Relaxed surfaces of SiOLa2 (R-3m)

Miller indices refer to the conventional cell with roughly a = 4.0 Å, c = 18.9 Å. A slab's termination, or an adsorbate's site, needn't be the most stable one. Unless it was free, the lattice is the bulk crystal's, which may come from another functional.

A (10-11) slab (20 La, 10 O and 10 Si atoms), relaxed in r2SCAN:
40
Lattice="6.9959 0 0 2.3065 7.6958 0 0 0 32.7718" pbc="T T F"
O 5.037 4.798 8.387
Si 8.565 5.877 8.511
La 3.319 3.365 8.607
La 4.367 6.853 8.578
O 4.866 2.586 10.141
La 6.609 4.183 10.198
La 5.683 0.455 10.581
Si 1.419 1.663 10.594
Si 2.491 5.514 10.703
La 3.67 3.026 12.223
La 4.807 6.893 12.232
O 4.68 0.682 12.853
O 5.843 4.481 12.856
La 6.84 2.205 13.837
La 7.94 5.939 13.765
Si 3.441 7.336 14.633
Si 2.285 3.508 14.723
La 3.74 0.934 15.502
La 4.868 4.822 15.551
O 5.805 2.454 16.386
O 6.958 6.302 16.386
La 6.741 0.086 17.221
La 7.869 3.973 17.269
Si 2.328 1.4 18.048
Si 3.478 5.267 18.139
La 4.769 2.703 18.934
La 5.976 6.665 19.006
O 5.766 0.427 19.915
O 6.929 4.226 19.918
La 0.943 1.881 20.549
La 2.112 5.711 20.54
Si 4.428 7.089 22.069
Si 3.194 3.245 22.178
La 5.926 4.452 22.19
La 5 0.724 22.574
O 6.743 2.321 22.63
La 1.294 1.543 24.165
La 2.552 5.751 24.193
Si 5.351 6.727 24.26
O 6.572 0.109 24.385

A (10-11) slab (10 La, 5 O and 5 Si atoms), relaxed in r2SCAN with the first 10 atoms held:
20
Lattice="4.017 0 0 -2.0085 6.7014 0 0 0 31.9546" pbc="T T F"
La 0 2.652 12.064
O 2.009 4.254 12.96
La 0 5.855 13.856
Si 0 1.204 14.673
La 2.009 3.254 15.49
O 0 4.856 16.386
La 2.009 6.457 17.282
Si 2.009 1.806 18.099
La 0 3.856 18.916
O 2.009 5.458 19.812
La 2.009 3.29 8.605
Si 0 0.871 8.833
O 0 4.073 9.855
Si 2.009 0.954 10.34
La 2.009 5.414 10.891
La 2.009 0.48 20.682
Si 0 2.536 21.701
La 2.009 4.554 22.088
O 0 6.476 23.271
La 0 0.802 23.921

A (01-15) slab (12 La, 6 O and 6 Si atoms), relaxed in r2SCAN with the first 11 atoms held:
24
Lattice="4.017 0 0 2.0085 8.7853 0 0 0 30.8187" pbc="T T F"
La 2.009 7.135 12.544
Si 2.009 4.193 13.047
La 2.009 1.252 13.55
O 4.017 7.438 14.354
La 4.017 4.839 15.158
Si 4.017 1.898 15.661
La 2.009 7.741 16.164
O 2.009 5.142 16.968
La 2.009 2.543 17.771
Si 4.017 8.387 18.274
La 4.017 5.445 18.777
La 2.009 4.627 8.07
Si 2.009 7.403 9.087
O 2.009 2.993 9.519
La 2.009 0.658 10.018
Si 4.017 6.37 10.017
La 4.017 3.503 11.081
O 4.017 1.004 11.707
O 4.017 2.616 20.249
La 4.017 0.084 20.33
Si 2.009 5.894 21.225
La 2.009 2.915 21.445
O 2.009 0.432 21.872
La 4.017 7.173 22.887
